Relaxed surfaces of Rh3O6Pt2 (P-3m1)

Miller indices refer to the conventional cell with roughly a = 3.0 Å, c = 16.3 Å. A slab's termination, or an adsorbate's site, needn't be the most stable one. Unless it was free, the lattice is the bulk crystal's, which may come from another functional.

A (0001) slab (6 O, 2 Pt and 3 Rh atoms), relaxed in r2SCAN+D4:
11
Lattice="3.0077 0 0 -1.5038 2.6047 0 0 0 28.3883" pbc="T T F"
O 0 1.736 7.16
Rh 0 0 8.107
O 1.504 0.868 9.169
Pt 1.504 0.868 11.157
O 1.504 0.868 13.155
Rh 0 0 14.194
O 0 1.736 15.234
Pt 0 1.736 17.231
O 0 1.736 19.219
Rh 0 0 20.282
O 1.504 0.868 21.228
